Relaxed structures: amorphous Si50Ca42Al8 oxynitride with 40% N

A learned potential made each cell by melting and quenching, and DFT then relaxed it at 0 K.

A cell of the glass, with its volume free (Al4Ca18N22O33Si21), relaxed in r2SCAN+rVV10:
98
Lattice="10.9743 0 0 0 10.9743 0 0 0 10.9743" pbc="T T T"
Ca 4.758 0.651 0.111
O 9.869 2.599 0.098
O 3.97 5.12 0.513
O 2.059 2.173 0.68
Al 10.719 6.885 0.783
N 0.18 8.702 1.011
N 8.9 6.761 1.091
N 1.298 5.842 1.248
O 6.046 2.163 1.264
Si 8.045 5.303 1.34
O 4.889 7.48 1.411
N 2.869 9.486 1.383
O 5.615 9.877 1.356
Ca 0.348 3.662 1.513
Ca 8.254 1.992 1.65
Si 4.717 5.861 1.784
Ca 8.813 9.045 1.907
N 6.345 5.364 1.955
Si 4.416 8.987 1.994
O 9.563 0.231 2.162
Si 1.346 9.072 2.203
O 8.938 4.304 2.341
Ca 2.443 1.228 2.7
Si 1.937 6.182 2.877
N 3.639 5.818 3.105
N 0.991 10.442 3.149
O 0.224 2.062 3.209
Si 10.658 0.491 3.343
Ca 6.184 3.38 3.263
N 1.45 7.755 3.325
O 4.442 8.768 3.612
O 3.88 2.823 3.719
O 8.187 2.288 3.903
O 1.106 5.147 3.905
Ca 5.874 6.856 4.032
O 8.978 8.14 4.129
O 7.52 10.294 4.34
Ca 9.864 3.632 4.361
O 5.87 1.383 4.599
Si 4.334 1.777 4.848
O 10.022 0.337 4.896
N 3.387 0.374 4.901
Al 7.619 1.016 4.881
Ca 2.27 9.315 4.854
Ca 3.101 4.479 4.971
Ca 10.783 7.107 4.996
Ca 5.408 10.053 5.051
O 5.934 4.9 5.15
Si 8.065 8.964 5.168
N 6.744 8.153 5.801
Si 10.244 10.442 6.309
O 10.451 5.37 6.434
N 0.442 9.219 6.403
N 3.934 2.25 6.481
O 8.828 9.607 6.469
Si 3.344 0.647 6.611
O 7.501 1.103 6.658
O 8.761 3.405 6.693
Si 5.834 4.916 6.752
O 0.372 2.943 6.937
O 4.554 10.586 7.141
Si 10.171 4.064 7.298
N 4.222 4.814 7.288
N 1.91 0.438 7.392
O 6.233 3.375 7.428
Si 6.529 7.648 7.407
Si 7.681 2.454 7.531
O 6.853 5.972 7.489
O 2.679 8.861 7.475
N 10.304 0.456 7.676
Si 0.618 1.518 7.792
Si 4.39 3.188 7.835
Si 1.305 9.797 7.785
N 4.941 7.84 7.88
Ca 2.906 6.533 8.132
Si 4.171 9.304 8.14
Ca 8.276 10.605 8.562
O 7.453 8.218 8.653
O 9.844 4.264 8.89
N 8.002 2.159 9.129
O 1.007 2.046 9.266
N 4.092 2.601 9.352
Ca 8.681 6.378 9.422
N 1.115 9.657 9.511
N 4.155 9.826 9.713
O 2.01 4.617 9.889
O 10.616 7.313 9.93
Al 2.388 2.871 10.037
Si 8.885 3.336 9.986
N 2.897 7.232 10.234
Ca 5.568 8.077 10.289
Si 10.78 8.912 10.305
O 9.459 9.865 10.313
Al 2.682 9.018 10.497
Ca 5.748 3.727 10.76
N 7.93 4.508 10.754
Ca 0.119 0.709 10.901
Si 2.485 5.793 10.934

A cell of the glass, with its volume free (Al3Ca19N23O35Si23), relaxed in r2SCAN+rVV10:
103
Lattice="11.0131 0 0 0 11.0131 0 0 0 11.0131" pbc="T T T"
Si 0.258 4.916 0.018
O 5.316 2.058 0.057
O 2.921 5.949 0.187
N 0.263 6.63 0.196
O 6.687 8.922 0.421
Ca 6.888 0.161 0.487
Si 10.741 10.781 0.678
O 9.546 0.947 0.783
Ca 2.466 2.618 0.907
Si 5.591 3.446 1.072
Si 5.555 8.043 1.144
N 1.237 0.513 1.211
O 7.186 3.497 1.208
N 1.855 8.292 1.298
O 0.904 4.207 1.375
O 8.71 6.489 1.44
N 10.084 9.419 1.428
Al 0.03 7.914 1.627
Ca 9.24 2.955 1.803
N 4.402 9.293 1.867
N 4.401 3.615 2.236
N 5.739 6.813 2.265
Si 2.845 8.77 2.54
Ca 3.656 5.834 2.585
O 6.835 10.406 2.663
Si 1.539 0.52 2.891
Si 8.861 6.759 2.995
O 10.473 7.219 3.23
Si 5.402 9.927 3.179
Ca 9.043 10.687 3.172
O 2.177 10.049 3.348
N 2.843 1.601 3.355
Ca 0.434 5.145 3.548
O 7.979 1.898 3.587
Si 3.605 3.176 3.647
O 2.91 7.651 3.698
O 7.849 7.838 3.702
N 0.159 0.75 3.812
Si 6.261 7.152 3.818
O 10.04 3.347 4.033
O 8.705 5.504 4.067
O 5.517 8.566 4.247
N 2.683 4.435 4.316
N 4.879 10.838 4.454
Si 3.831 1.047 4.704
Si 10.881 2.058 4.736
Si 8.526 2.76 4.797
O 4.523 2.559 4.931
N 6.177 6.046 5.087
Ca 3.189 9.2 5.347
O 9.008 10.129 5.443
Si 7.73 5.508 5.495
O 1.041 2.737 5.62
Ca 6.832 9.783 5.551
Si 1.791 4.272 5.813
Ca 10.588 7.611 5.796
N 9.58 1.814 5.858
N 7.735 3.779 5.924
O 3.039 0.569 6.032
N 0.648 5.528 5.952
Si 9.054 0.339 6.508
Ca 4.851 4.436 6.517
N 8.592 6.462 6.658
Ca 1.176 0.734 7.127
N 7.478 0.646 7.199
N 1.002 9.031 7.248
N 2.624 4.062 7.277
Ca 10.046 4.153 7.274
O 3.689 8.517 7.348
Al 7.268 2.618 7.561
O 7.336 8.925 7.665
O 10.086 11.006 7.722
Ca 4.326 0.885 7.887
Ca 2.088 6.326 7.876
Si 8.275 7.466 7.96
N 5.598 2.875 8.224
Si 2.4 9.088 8.208
O 0.622 2.479 8.451
Al 10.729 9.533 8.522
Si 7.197 10.488 8.466
O 9.634 8.163 8.57
O 8.494 3.183 8.652
Si 1.949 3.415 8.714
O 4.247 5.985 8.713
O 2.661 10.645 8.677
Ca 5.371 8.076 8.763
O 5.659 10.442 8.951
O 7.487 6.83 9.225
Ca 9.796 1.605 9.568
N 3.146 2.654 9.646
O 1.18 4.696 9.585
N 2.287 8.118 9.597
Si 4.806 3.043 9.697
O 8.197 10.632 9.704
O 0.065 10.401 10.074
Si 4.322 5.854 10.311
Ca 7.788 4.801 10.356
N 5.213 4.468 10.688
O 9.877 4.118 10.831
O 4.934 7.296 10.819
Si 1.853 7.255 10.947
Ca 8.691 8.218 10.873
Ca 2.612 10.207 10.855

A cell of the glass, with its volume free (Al4Ca18N22O33Si21), relaxed in r2SCAN+rVV10:
98
Lattice="10.9246 0 0 0 10.9246 0 0 0 10.9246" pbc="T T T"
O 10.342 9.297 0.129
Si 9.254 10.741 0.203
Si 8.464 4.293 0.296
N 1.773 7.845 0.328
N 4.848 10.569 0.329
N 3.31 5.458 0.458
O 5.418 3.124 0.56
Ca 3.14 3.139 0.819
Ca 5.549 5.638 0.847
N 7.86 10.075 0.942
Al 1.083 0.492 1.009
Ca 8.456 7.637 1.047
N 10.221 0.907 1.118
O 0.9 3.938 1.176
Si 0.56 8.591 1.197
O 7.949 3.034 1.3
Al 10.326 2.704 1.355
O 8.505 5.469 1.387
Al 6.242 10.814 1.499
Ca 3.538 8.923 1.569
Si 6.329 2.862 1.861
N 1.364 9.871 1.954
O 5.161 7.317 2.156
O 10.576 7.742 2.246
Ca 1.717 5.897 2.367
N 6.304 1.379 2.627
N 1.716 1.453 2.551
O 5.536 9.745 2.837
O 6.04 4.125 2.868
Ca 9.304 9.7 3.026
O 10.468 3.041 3.159
Si 5.908 8.123 3.302
Si 1.602 10.813 3.366
Si 1.205 2.766 3.512
O 2.278 3.976 3.5
Ca 8.302 4.21 3.469
N 7.562 7.854 3.512
O 2.488 7.133 4.148
N 2.93 10.262 4.179
Si 6.788 1.056 4.266
Si 4.55 10.109 4.297
O 0.221 10.518 4.262
O 8.01 10.851 4.296
Ca 4.322 3.974 4.609
N 4.941 8.421 4.723
O 9.088 5.772 4.782
Ca 9.812 1.264 4.934
Si 8.142 7.055 4.869
N 5.493 0.296 5.132
O 1 2.215 5.067
N 7.533 2.402 5.059
Ca 1.076 8.593 5.225
Si 3.633 7.392 5.291
O 8.964 8.221 5.79
N 4.291 5.922 5.919
O 6.918 6.736 5.909
Ca 6.861 9.434 5.946
O 3.28 2.874 6.266
Si 1.698 2.629 6.535
N 2.847 8.178 6.619
Si 7.688 2.198 6.741
Ca 9.864 5.028 6.776
Si 5.609 6.391 6.83
O 0.868 3.98 6.947
O 0.098 7.113 6.909
O 8.796 0.792 6.967
Ca 4.259 0.939 7.055
Si 9.644 7.853 7.276
O 8.67 3.317 7.386
Ca 2.03 5.87 7.456
O 6.353 1.905 7.576
N 1.42 1.383 7.666
O 5.34 7.834 7.67
O 10.012 9.349 7.863
O 6.124 5.396 8.007
Si 3.771 8.365 8.017
O 7.461 9.687 8.019
O 8.729 6.795 8.129
Si 8.8 10.541 8.17
Ca 10.182 2.243 8.684
N 3.875 9.867 8.736
Al 7.348 6.126 9.081
O 3.137 7.193 9.063
Si 2.139 1.641 9.173
Ca 5.654 3.247 9.173
Ca 1.141 9.346 9.228
N 3.841 1.725 9.327
N 9.189 0.38 9.555
N 1.017 5.648 9.677
Ca 6.204 9.23 9.771
O 1.376 2.938 9.862
Si 3.804 0.104 10.03
O 7.418 4.606 10.027
N 1.997 0.326 10.345
Si 2.353 6.454 10.425
O 6.883 7.195 10.355
Si 0.581 4.28 10.496
N 9.893 3.663 10.621

A cell of the glass, with its volume free (Al3Ca19N23O35Si23), relaxed in r2SCAN+rVV10:
103
Lattice="10.9167 0 0 0 10.9167 0 0 0 10.9167" pbc="T T T"
O 1.765 6.003 0.014
O 2.776 0.46 0.081
O 1.127 2.909 0.138
Si 0.617 7.142 0.238
Ca 8.454 6.174 0.259
Ca 10.834 10.442 0.255
N 6.906 1.932 0.539
N 6.802 4.674 0.593
O 4.207 5.151 0.651
Ca 4.623 1.463 0.849
O 1.234 8.525 0.856
N 8.413 10.684 1.165
O 10.502 6.346 1.302
Ca 2.276 4.325 1.365
Si 5.358 9.005 1.426
Si 8.345 9.025 1.368
Ca 10.193 2.474 1.524
Si 6.893 3.273 1.587
O 4.089 8.07 1.944
N 6.888 8.257 1.918
Ca 2.68 10.211 1.976
O 5.16 10.488 2.107
N 0.539 0.616 2.258
O 9.494 8.458 2.409
N 5.476 3.073 2.55
N 8.256 3.312 2.614
Ca 5.401 5.539 2.667
N 3.108 1.772 2.842
Ca 6.954 0.756 2.921
Al 10.433 6.712 3.039
Si 1.446 1.663 3.238
O 1.349 5.912 3.335
N 0.813 3.279 3.366
Si 4.257 2.72 3.652
Al 6.937 8.1 3.797
Ca 10.666 9.874 3.799
N 9.073 5.767 3.935
Ca 2.942 7.51 3.861
Si 8.377 4.204 4.028
Si 1.657 4.494 4.124
O 2.191 9.68 4.127
N 3.453 4.224 4.326
O 5.438 7.274 4.258
O 6.932 9.85 4.333
O 10.649 7.617 4.658
O 1.245 1.085 4.859
O 6.907 4.379 4.917
O 4.939 1.928 5.011
O 9.02 3.255 5.267
Si 9.328 6.804 5.341
N 7.944 7.861 5.429
Si 1.957 10.606 5.479
Ca 4.849 9.408 5.564
O 9.248 10.3 5.608
O 1.527 4.635 5.8
Si 7.775 9.578 5.779
O 2.887 7.939 5.999
Ca 0.089 2.726 6.064
Si 3.207 4.448 6.128
Ca 6.119 6.211 6.233
N 3.36 0.078 6.315
Al 7.618 3.449 6.317
Si 4.181 1.515 6.437
N 0.845 9.954 6.559
N 9.846 6.109 6.799
N 6.755 10.256 6.925
N 3.479 3.009 7.02
N 3.887 5.652 7.008
Si 10.206 10.358 7.025
Ca 0.761 7.675 7.061
Si 3.654 7.29 7.288
O 5.128 7.996 7.31
O 9.972 1.013 7.397
O 7.443 2.1 7.406
O 7.543 4.781 7.499
Si 6.677 0.703 7.886
N 5.06 1.366 7.974
Si 8.805 5.713 8.036
N 9.598 9.369 8.186
O 10.88 3.107 8.256
Ca 2.566 10.22 8.475
Si 4.306 2.826 8.554
O 2.757 7.827 8.552
O 8.197 7.119 8.703
Si 10.471 1.654 8.86
Ca 6.435 8.645 9.019
Si 9.447 8.154 9.239
N 0.944 0.781 9.298
O 5.324 3.878 9.307
Ca 0.605 4.852 9.315
O 7.139 0.232 9.419
O 9.24 4.923 9.405
Ca 7.686 3.298 9.484
N 10.798 7.273 9.639
O 3.229 2.593 9.75
O 5.636 6.501 9.825
N 9.355 1.605 10.152
Si 1.929 1.677 10.311
Si 5.467 5.079 10.534
Ca 3.605 7.327 10.658
O 8.633 8.476 10.711
O 5.133 9.152 10.745
Si 7.976 0.807 10.786

A cell of the glass, with its volume free (Al4Ca18N22O33Si21), relaxed in r2SCAN+rVV10:
98
Lattice="10.8058 0 0 0 10.8058 0 0 0 10.8058" pbc="T T T"
O 3.212 6.023 0.049
O 10.368 6.134 0.003
Si 9.648 7.594 0.242
Ca 5.855 8.911 0.194
Si 4.713 1.375 0.314
O 8.021 7.071 0.396
Si 3.205 7.805 0.427
Al 9.664 4.674 0.733
N 0.072 3.309 0.858
N 1.675 8.253 0.876
Ca 6.842 3.167 1.191
O 4.827 10.708 1.186
N 7.673 9.946 1.378
N 8.725 1.744 1.548
O 5.542 5.037 1.543
Si 4.127 5.859 1.483
N 4.39 7.542 1.695
N 4.58 2.269 1.844
N 9.96 8.253 1.751
Ca 2.319 2.894 1.93
Si 10.264 2.211 2.04
O 8.862 4.949 2.272
Si 0.791 8.073 2.273
Si 7.997 0.5 2.412
O 0.657 1.112 2.356
Si 8.685 9.099 2.444
Ca 6.964 6.43 2.535
Si 4.961 0.777 2.628
O 3.209 5.037 2.58
O 0.73 6.731 3.189
N 6.556 0.87 3.376
O 1.054 9.25 3.436
N 9.173 10.44 3.448
O 7.922 8.113 3.49
N 10.244 2.958 3.627
Ca 4.983 4.082 3.647
Al 0.187 10.758 3.633
O 3.923 0.232 3.696
Si 8.931 4.092 3.718
N 7.361 3.484 3.807
Ca 3.403 8.842 4.122
O 2.114 3.034 4.334
Ca 1.899 5.46 4.42
O 6.031 6.122 4.613
Si 6.882 2.104 4.691
Ca 9.809 7.337 4.69
Si 0.631 2.514 4.8
N 9.199 5.132 5.021
Ca 7.277 9.943 4.989
N 0.697 0.804 5.278
O 5.36 8.697 5.381
Ca 3.491 1.454 5.477
N 5.501 2.81 5.542
O 2.448 7.28 5.591
Si 6.211 7.366 5.635
N 7.941 1.333 5.797
O 2.981 10.099 6.011
Ca 7.14 4.617 6.077
O 7.741 7.829 6.058
O 0.207 3.416 6.159
Si 10.136 4.865 6.384
Si 1.496 10.486 6.486
N 0.19 6.247 6.753
Si 1.429 7.468 6.855
N 0.63 9.075 6.955
O 5.682 6.634 7.084
Ca 10.086 1.415 7.234
Si 7.219 1.095 7.343
Si 5.324 2.51 7.298
N 5.546 0.777 7.359
O 1.831 0.788 7.733
O 9.156 4.425 7.659
Ca 4.467 9.572 7.672
N 3.903 3.211 7.827
Ca 9.066 8.64 7.8
N 6.991 2.87 7.959
O 8.325 0.111 8.056
O 2.226 7.042 8.238
Si 6.437 7.234 8.433
O 8.027 6.685 8.59
O 6.419 8.817 8.585
Al 2.688 2.16 8.688
Ca 3.996 5.503 8.66
Si 8.296 3.55 8.814
O 1.321 3.207 9.121
Ca 0.857 5.504 9.096
O 9.38 2.412 9.203
N 5.861 6.317 9.732
O 9.864 8.628 9.848
Ca 1.295 9.621 9.777
O 3.716 8.731 9.982
O 0.137 0.622 10.102
Al 0.146 2.335 10.098
Si 7.467 5.985 10.056
O 3.363 1.458 10.204
Ca 8.677 0.31 10.331
N 8.161 4.462 10.285
O 6.167 1.608 10.489

A cell of the glass, with its volume free (Al3Ca18N23O34Si23), relaxed in r2SCAN+rVV10:
101
Lattice="11.0146 0 0 0 11.0146 0 0 0 11.0146" pbc="T T T"
Ca 9.384 3.183 0.06
N 0.512 5.932 0.156
N 4.754 4.837 0.323
Si 3.773 3.329 0.417
Si 4.531 6.505 0.433
Si 9.847 6.084 0.613
Ca 0.108 10.269 0.929
O 0.556 3.001 1.009
O 1.749 8.101 1.429
Si 8.47 8.969 1.379
Ca 6.543 2.89 1.554
N 9.336 7.479 1.585
O 8.727 1.869 1.721
O 6.859 8.689 1.713
N 3.185 2.95 1.91
N 9.365 4.962 1.878
Ca 5.146 10.405 1.946
N 4.524 7.343 1.952
Si 1.608 2.378 2.194
N 1.383 0.706 2.261
N 9.018 10.105 2.513
Si 3.035 8.047 2.557
Si 8.324 0.623 2.684
Si 8.669 6.291 2.685
O 6.688 0.756 2.788
N 6.962 6.237 2.827
Si 6.048 7.683 2.758
N 3.212 9.634 3.034
Ca 3.634 4.827 3.142
Ca 0.335 7.391 3.266
Ca 9.987 3.178 3.473
O 0.439 9.633 3.543
Si 1.831 10.623 3.469
O 1.157 3.094 3.62
N 5.977 3.618 3.595
O 2.472 6.896 3.565
Si 6.613 5.03 4.028
O 9.307 6.699 4.137
O 5.813 8.47 4.116
O 9.018 0.936 4.176
Al 9.866 10.215 4.214
Ca 6.827 1.803 4.941
N 2.235 0.139 5.043
O 3.336 4.56 5.236
Ca 4.202 9.716 5.22
Ca 2.613 2.513 5.329
O 9.192 3.89 5.493
N 6.892 5.536 5.547
N 8.985 9.027 5.55
O 0.254 7.35 5.595
Si 9.658 7.399 5.654
Ca 2.254 6.365 5.836
O 10.75 10.735 5.89
O 6.14 10.946 6.07
O 3.963 7.807 6.296
Si 1.267 0.142 6.405
O 4.923 2.2 6.352
Si 8.291 4.983 6.379
Ca 6.722 7.936 6.358
Ca 5.035 4.516 6.61
Si 9.486 10.107 6.787
N 9.009 6.461 6.891
O 1.087 1.677 7
Si 5.262 0.805 7.108
O 3.928 10.878 7.262
O 8.777 0.422 7.361
Ca 9.798 2.623 7.413
O 7.912 4.079 7.689
Si 4.099 7.204 7.809
N 1.556 10.065 7.771
O 5.622 6.588 7.905
N 3.048 5.903 8.046
O 10.02 9.224 8.088
Si 3.129 10.08 8.484
N 5.803 1.117 8.746
Ca 10.481 6.685 8.689
O 6.779 8.957 8.656
O 5.169 3.891 8.821
N 4.018 8.645 8.838
Si 0.353 9.694 8.983
Ca 1.455 1.675 9.274
Al 3.659 4.834 9.345
Ca 7.031 5.497 9.301
Ca 7.944 10.694 9.324
O 10.891 3.499 9.416
Si 5.928 2.652 9.561
Si 5.533 8.746 9.633
O 10.955 0.04 9.787
N 3.15 0.137 9.789
N 0.77 8.395 9.945
Si 4.706 0.57 10.061
O 7.326 3.091 10.228
N 2.634 3.597 10.174
O 9.016 5.888 10.259
O 5.652 7.357 10.557
O 5.516 10.177 10.637
Al 0.979 4.147 10.689
O 3.046 6.733 10.767
N 4.96 2.056 10.933
Si 1.519 7.33 10.976
O 8.77 9.598 10.977
